Relaxed structures from a DFT study of CuO(iPr-amd) adsorbed on Cu(111)

They can include metastable forms and reference structures, such as a clean host or a free molecule. Learned potentials proposed many of the starting structures, and made any amorphous part.

A slab (C8Cu101H17N2O), relaxed in rev-vdW-DF2 with the first 50 atoms held:
129
Lattice="12.7551 0 0 -6.3776 11.0463 0 0 0 25" pbc="T T F"
Cu 1.275 0.736 6
Cu 3.826 0.736 6
Cu 6.378 0.736 6
Cu 8.929 0.736 6
Cu 11.48 0.736 6
Cu 0 2.946 6
Cu 2.551 2.946 6
Cu 5.102 2.946 6
Cu 7.653 2.946 6
Cu 10.204 2.946 6
Cu -1.276 5.155 6
Cu 1.275 5.155 6
Cu 3.826 5.155 6
Cu 6.378 5.155 6
Cu 8.929 5.155 6
Cu -2.551 7.364 6
Cu 0 7.364 6
Cu 2.551 7.364 6
Cu 5.102 7.364 6
Cu 7.653 7.364 6
Cu -3.827 9.573 6
Cu -1.276 9.573 6
Cu 1.275 9.573 6
Cu 3.826 9.573 6
Cu 6.378 9.573 6
Cu 0 0 8.083
Cu 2.551 0 8.083
Cu 5.102 0 8.083
Cu 7.653 0 8.083
Cu 10.204 0 8.083
Cu -1.276 2.209 8.083
Cu 1.276 2.209 8.083
Cu 3.826 2.209 8.083
Cu 6.378 2.209 8.083
Cu 8.929 2.209 8.083
Cu -2.551 4.418 8.083
Cu 0 4.418 8.083
Cu 2.551 4.418 8.083
Cu 5.102 4.418 8.083
Cu 7.653 4.418 8.083
Cu -3.827 6.628 8.083
Cu -1.276 6.628 8.083
Cu 1.275 6.628 8.083
Cu 3.826 6.628 8.083
Cu 6.378 6.628 8.083
Cu -5.102 8.837 8.083
Cu -2.551 8.837 8.083
Cu 0 8.837 8.083
Cu 2.551 8.837 8.083
Cu 5.102 8.837 8.083
Cu 5.095 1.479 10.142
Cu 7.649 1.473 10.148
Cu 10.2 1.477 10.146
Cu 6.374 3.683 10.131
Cu 8.921 3.689 10.14
Cu -2.56 5.896 10.139
Cu 0.001 5.889 10.142
Cu 7.646 5.897 10.136
Cu -3.836 8.105 10.135
Cu -1.285 8.103 10.144
Cu 1.273 8.099 10.145
Cu 3.822 8.104 10.139
Cu 6.369 8.094 10.136
Cu -2.56 10.307 10.141
Cu 2.546 10.313 10.148
Cu 5.101 10.312 10.143
Cu 0.007 1.478 10.172
Cu 2.548 1.473 10.15
Cu -1.261 3.674 10.171
Cu 1.279 3.681 10.158
Cu 3.822 3.715 10.215
Cu 2.576 5.878 10.206
Cu 5.07 5.881 10.191
Cu -5.108 10.33 10.179
Cu -0.006 10.311 10.15
Cu 3.869 0.699 12.186
Cu 6.383 0.734 12.221
Cu 8.911 0.738 12.218
Cu 11.427 0.713 12.187
Cu 2.639 2.927 12.196
Cu 5.136 2.933 12.196
Cu 7.652 2.944 12.21
Cu 10.162 2.951 12.203
Cu 6.395 5.149 12.153
Cu -1.314 5.181 12.2
Cu 1.238 5.216 12.188
Cu 8.918 5.164 12.211
Cu -2.571 7.37 12.211
Cu -0.021 7.388 12.192
Cu 2.54 7.408 12.199
Cu 5.084 7.39 12.185
Cu 7.643 7.368 12.19
Cu -3.828 9.558 12.211
Cu -1.281 9.568 12.213
Cu 1.265 9.587 12.21
Cu 3.812 9.579 12.215
Cu 6.36 9.561 12.202
Cu 1.263 0.667 12.299
Cu -0.094 2.973 12.274
Cu 3.79 5.18 12.599
O 1.272 2.237 13.497
H 5.989 5.107 14.102
Cu 1.536 3.891 14.24
N 4.038 5.501 14.589
H 0.032 7.455 14.567
H -0.921 5.132 14.81
H 5.8 7.58 14.818
C 5.454 5.43 15.029
H 7.235 6.629 15.246
N 1.812 5.411 15.268
C 6.154 6.736 15.432
C 3.075 5.834 15.458
H 5.294 3.342 15.59
C 0.381 7.428 15.617
H 1.266 8.077 15.685
C -0.568 5.119 15.856
C 5.688 4.28 16.009
C 0.677 5.985 16.024
H -0.379 4.072 16.144
H 6.767 4.153 16.187
H -0.417 7.856 16.243
H 3.73 7.691 16.33
H -1.382 5.508 16.487
H 6.025 6.998 16.49
C 3.4 6.696 16.662
H 5.203 4.45 16.983
H 0.928 5.962 17.101
H 4.219 6.255 17.241
H 2.55 6.824 17.336

A slab (C8Cu101H17N2O), relaxed in rev-vdW-DF2 with the first 50 atoms held:
129
Lattice="12.7551 0 0 -6.3776 11.0463 0 0 0 25" pbc="T T F"
Cu 1.275 0.736 6
Cu 3.826 0.736 6
Cu 6.378 0.736 6
Cu 8.929 0.736 6
Cu 11.48 0.736 6
Cu 0 2.946 6
Cu 2.551 2.946 6
Cu 5.102 2.946 6
Cu 7.653 2.946 6
Cu 10.204 2.946 6
Cu -1.276 5.155 6
Cu 1.275 5.155 6
Cu 3.826 5.155 6
Cu 6.378 5.155 6
Cu 8.929 5.155 6
Cu -2.551 7.364 6
Cu 0 7.364 6
Cu 2.551 7.364 6
Cu 5.102 7.364 6
Cu 7.653 7.364 6
Cu -3.827 9.573 6
Cu -1.276 9.573 6
Cu 1.275 9.573 6
Cu 3.826 9.573 6
Cu 6.378 9.573 6
Cu 0 0 8.083
Cu 2.551 0 8.083
Cu 5.102 0 8.083
Cu 7.653 0 8.083
Cu 10.204 0 8.083
Cu -1.276 2.209 8.083
Cu 1.276 2.209 8.083
Cu 3.826 2.209 8.083
Cu 6.378 2.209 8.083
Cu 8.929 2.209 8.083
Cu -2.551 4.418 8.083
Cu 0 4.418 8.083
Cu 2.551 4.418 8.083
Cu 5.102 4.418 8.083
Cu 7.653 4.418 8.083
Cu -3.827 6.628 8.083
Cu -1.276 6.628 8.083
Cu 1.275 6.628 8.083
Cu 3.826 6.628 8.083
Cu 6.378 6.628 8.083
Cu -5.102 8.837 8.083
Cu -2.551 8.837 8.083
Cu 0 8.837 8.083
Cu 2.551 8.837 8.083
Cu 5.102 8.837 8.083
Cu -0.009 1.476 10.144
Cu 2.551 1.471 10.14
Cu 5.112 1.468 10.135
Cu 10.197 1.473 10.144
Cu -1.285 3.688 10.149
Cu 1.268 3.684 10.15
Cu 3.823 3.681 10.139
Cu 6.385 3.672 10.137
Cu -0.01 5.899 10.143
Cu 2.533 5.897 10.139
Cu 5.102 5.887 10.13
Cu -1.279 8.103 10.136
Cu 1.268 8.107 10.148
Cu 3.819 8.104 10.141
Cu -2.537 10.314 10.116
Cu 0.011 10.312 10.136
Cu 2.549 10.316 10.139
Cu 7.656 1.497 10.188
Cu 8.911 3.698 10.18
Cu -2.573 5.882 10.178
Cu 7.652 5.924 10.205
Cu -3.854 8.084 10.179
Cu 6.385 8.103 10.216
Cu -5.123 10.303 10.164
Cu 5.126 10.291 10.194
Cu 6.276 5.126 12.136
Cu -3.753 9.62 12.109
Cu 3.83 0.745 12.196
Cu 6.369 0.718 12.212
Cu 8.931 0.723 12.218
Cu 11.471 0.742 12.215
Cu 1.27 0.768 12.182
Cu 2.528 2.944 12.212
Cu 5.049 2.908 12.176
Cu 10.232 2.929 12.193
Cu -0.005 2.953 12.22
Cu 3.766 5.137 12.186
Cu -1.262 5.161 12.214
Cu 1.255 5.159 12.214
Cu 5.019 7.329 12.177
Cu -2.525 7.386 12.195
Cu -0.004 7.372 12.216
Cu 2.517 7.365 12.216
Cu -1.25 9.579 12.196
Cu 1.273 9.574 12.218
Cu 3.799 9.567 12.201
Cu 7.626 2.877 12.314
Cu 8.989 5.226 12.307
Cu 7.617 7.432 12.441
Cu 6.371 9.609 12.373
O 7.691 4.427 13.528
N 7.047 8.695 14.105
H -3.779 9.491 14.054
Cu 6.832 5.783 14.389
H 3.673 5.397 14.692
H 1.097 0.318 14.82
C -4.549 9.305 14.842
C 5.993 8.349 14.957
N 5.778 7.085 15.223
H 4.067 9.271 15.179
H 5.415 10.415 15.157
H -3.666 7.367 15.297
C 5.104 9.434 15.521
C -4.788 10.659 15.51
H 4.873 4.542 15.7
C 4.104 5.333 15.705
H 2.563 0.046 15.788
C -3.917 8.307 15.812
C 4.691 6.67 16.139
H 3.886 7.423 16.111
H -2.991 8.729 16.23
H 3.302 5.03 16.395
H -5.39 10.577 16.427
H -4.593 8.074 16.65
H 5.093 9.434 16.623
H 6.064 5.839 17.6
C 5.258 6.588 17.56
H 5.67 7.552 17.891
H 4.471 6.287 18.267

A slab (C8Cu101H17N2O), relaxed in rev-vdW-DF2 with the first 50 atoms held:
129
Lattice="12.7551 0 0 -6.3776 11.0463 0 0 0 25" pbc="T T F"
Cu 1.275 0.736 6
Cu 3.826 0.736 6
Cu 6.378 0.736 6
Cu 8.929 0.736 6
Cu 11.48 0.736 6
Cu 0 2.946 6
Cu 2.551 2.946 6
Cu 5.102 2.946 6
Cu 7.653 2.946 6
Cu 10.204 2.946 6
Cu -1.276 5.155 6
Cu 1.275 5.155 6
Cu 3.826 5.155 6
Cu 6.378 5.155 6
Cu 8.929 5.155 6
Cu -2.551 7.364 6
Cu 0 7.364 6
Cu 2.551 7.364 6
Cu 5.102 7.364 6
Cu 7.653 7.364 6
Cu -3.827 9.573 6
Cu -1.276 9.573 6
Cu 1.275 9.573 6
Cu 3.826 9.573 6
Cu 6.378 9.573 6
Cu 0 0 8.083
Cu 2.551 0 8.083
Cu 5.102 0 8.083
Cu 7.653 0 8.083
Cu 10.204 0 8.083
Cu -1.276 2.209 8.083
Cu 1.276 2.209 8.083
Cu 3.826 2.209 8.083
Cu 6.378 2.209 8.083
Cu 8.929 2.209 8.083
Cu -2.551 4.418 8.083
Cu 0 4.418 8.083
Cu 2.551 4.418 8.083
Cu 5.102 4.418 8.083
Cu 7.653 4.418 8.083
Cu -3.827 6.628 8.083
Cu -1.276 6.628 8.083
Cu 1.275 6.628 8.083
Cu 3.826 6.628 8.083
Cu 6.378 6.628 8.083
Cu -5.102 8.837 8.083
Cu -2.551 8.837 8.083
Cu 0 8.837 8.083
Cu 2.551 8.837 8.083
Cu 5.102 8.837 8.083
Cu -0.001 1.476 10.14
Cu 7.645 1.474 10.146
Cu 10.2 1.476 10.149
Cu -1.282 3.69 10.143
Cu 6.369 3.681 10.14
Cu 8.928 3.688 10.142
Cu -2.552 5.896 10.138
Cu 7.651 5.895 10.136
Cu -3.826 8.102 10.134
Cu -1.284 8.11 10.141
Cu 1.272 8.1 10.144
Cu 3.827 8.101 10.147
Cu 6.38 8.101 10.136
Cu -5.108 10.309 10.127
Cu -0.001 10.311 10.143
Cu 2.55 10.311 10.148
Cu 5.097 10.312 10.146
Cu 2.572 1.461 10.215
Cu 5.071 1.458 10.202
Cu 1.273 3.684 10.156
Cu 3.817 3.681 10.156
Cu 0.018 5.882 10.182
Cu 2.546 5.882 10.174
Cu 5.084 5.886 10.171
Cu -2.553 10.344 10.192
Cu -3.861 9.556 12.148
Cu 1.225 0.71 12.183
Cu 6.402 0.726 12.203
Cu 8.929 0.736 12.21
Cu 11.457 0.73 12.218
Cu -0.07 2.925 12.186
Cu 2.467 2.872 12.207
Cu 5.16 2.946 12.181
Cu 7.67 2.951 12.191
Cu 10.186 2.95 12.213
Cu -1.304 5.163 12.212
Cu 6.404 5.171 12.199
Cu 8.928 5.167 12.209
Cu -2.56 7.368 12.195
Cu -0.015 7.384 12.208
Cu 2.546 7.421 12.19
Cu 5.114 7.398 12.201
Cu 7.648 7.366 12.205
Cu -1.266 9.576 12.194
Cu 1.275 9.583 12.218
Cu 3.824 9.587 12.218
Cu 6.358 9.571 12.202
Cu 1.211 5.189 12.315
Cu 3.89 5.228 12.267
Cu 3.846 0.754 12.602
O 2.593 4.406 13.497
H -3.829 9.981 14.074
Cu 3.882 3.334 14.239
N 3.915 0.371 14.594
H 7.72 2.606 14.591
H 6.32 4.71 14.759
H -1.675 8.815 14.896
C -3.302 10.273 15.018
N 5.028 2.299 15.269
H -3.268 8.13 15.27
H 1.39 0.505 15.498
C 4.692 1.012 15.475
C -2.6 8.984 15.47
C 7.494 2.373 15.648
H 7.539 1.281 15.759
C 6.1 4.456 15.811
C -4.436 10.711 15.946
C 6.125 2.944 16.022
H 5.122 4.888 16.074
H -5.141 9.879 16.097
H 8.287 2.821 16.267
H 6.869 4.934 16.437
H -0.519 10.515 16.424
H -2.356 8.969 16.541
C 5.195 0.296 16.713
H -4.071 11.03 16.935
H 5.954 2.78 17.103
H -2.02 10.912 17.272
H 5.742 0.956 17.39

A slab (C8Cu101H17N2O), relaxed in rev-vdW-DF2 with the first 50 atoms held:
129
Lattice="12.7551 0 0 -6.3776 11.0463 0 0 0 25" pbc="T T F"
Cu 1.275 0.736 6
Cu 3.826 0.736 6
Cu 6.378 0.736 6
Cu 8.929 0.736 6
Cu 11.48 0.736 6
Cu 0 2.946 6
Cu 2.551 2.946 6
Cu 5.102 2.946 6
Cu 7.653 2.946 6
Cu 10.204 2.946 6
Cu -1.276 5.155 6
Cu 1.275 5.155 6
Cu 3.826 5.155 6
Cu 6.378 5.155 6
Cu 8.929 5.155 6
Cu -2.551 7.364 6
Cu 0 7.364 6
Cu 2.551 7.364 6
Cu 5.102 7.364 6
Cu 7.653 7.364 6
Cu -3.827 9.573 6
Cu -1.276 9.573 6
Cu 1.275 9.573 6
Cu 3.826 9.573 6
Cu 6.378 9.573 6
Cu 0 0 8.083
Cu 2.551 0 8.083
Cu 5.102 0 8.083
Cu 7.653 0 8.083
Cu 10.204 0 8.083
Cu -1.276 2.209 8.083
Cu 1.276 2.209 8.083
Cu 3.826 2.209 8.083
Cu 6.378 2.209 8.083
Cu 8.929 2.209 8.083
Cu -2.551 4.418 8.083
Cu 0 4.418 8.083
Cu 2.551 4.418 8.083
Cu 5.102 4.418 8.083
Cu 7.653 4.418 8.083
Cu -3.827 6.628 8.083
Cu -1.276 6.628 8.083
Cu 1.275 6.628 8.083
Cu 3.826 6.628 8.083
Cu 6.378 6.628 8.083
Cu -5.102 8.837 8.083
Cu -2.551 8.837 8.083
Cu 0 8.837 8.083
Cu 2.551 8.837 8.083
Cu 5.102 8.837 8.083
Cu 0.003 1.474 10.139
Cu 2.547 1.476 10.135
Cu 5.094 1.46 10.117
Cu 7.646 1.477 10.142
Cu 10.203 1.478 10.148
Cu -1.273 3.685 10.148
Cu 8.931 3.688 10.143
Cu -2.557 5.897 10.143
Cu -3.831 8.1 10.137
Cu 1.259 8.099 10.144
Cu 3.815 8.107 10.134
Cu 6.374 8.104 10.136
Cu -5.099 10.313 10.143
Cu -2.562 10.3 10.138
Cu -0.013 10.305 10.136
Cu 2.545 10.316 10.14
Cu 5.108 10.321 10.134
Cu 1.269 3.705 10.176
Cu 3.816 3.716 10.18
Cu 6.376 3.707 10.166
Cu 0.015 5.899 10.18
Cu 2.576 5.878 10.207
Cu 5.091 5.882 10.217
Cu 7.619 5.882 10.195
Cu -1.261 8.084 10.185
Cu 5.091 2.861 12.108
Cu 1.267 0.736 12.213
Cu 3.803 0.711 12.199
Cu 6.373 0.731 12.197
Cu 8.927 0.759 12.215
Cu 11.478 0.753 12.207
Cu -0.019 2.925 12.206
Cu 2.544 2.914 12.196
Cu 7.67 2.94 12.183
Cu 10.198 2.945 12.22
Cu -1.32 5.137 12.188
Cu 8.924 5.158 12.215
Cu -2.581 7.37 12.211
Cu 7.649 7.398 12.2
Cu 2.576 7.47 12.152
Cu 5.102 7.451 12.171
Cu -3.838 9.577 12.218
Cu -1.299 9.591 12.212
Cu 1.26 9.639 12.183
Cu 3.825 9.636 12.182
Cu 6.382 9.605 12.199
Cu 1.278 5.063 12.3
Cu -0.062 7.413 12.315
Cu 6.401 5.165 12.38
Cu 3.893 5.144 12.46
O 1.268 6.593 13.511
H 5.08 2.938 14.037
N 5.293 5.015 14.118
Cu 2.846 6.621 14.413
H 7.44 3.373 14.807
C 5.278 3.695 14.837
H 5.643 9.29 14.921
H 3.877 9.494 14.942
C 5.485 6.081 15.008
H 7.602 5.698 15.094
H 3.154 3.825 15.294
N 4.465 6.836 15.324
H 7.155 7.391 15.38
C 6.587 3.257 15.496
C 6.863 6.346 15.573
C 4.756 9.284 15.574
H 6.513 2.19 15.757
C 4.1 3.589 15.804
H 4.034 2.563 16.197
C 4.591 7.948 16.294
H 4.858 10.102 16.303
H 6.799 3.812 16.422
H 2.445 8.133 16.599
H 4.214 4.274 16.659
H 6.899 6.186 16.663
H 5.476 7.772 16.926
C 3.355 7.946 17.193
H 3.237 6.982 17.708
H 3.438 8.739 17.949
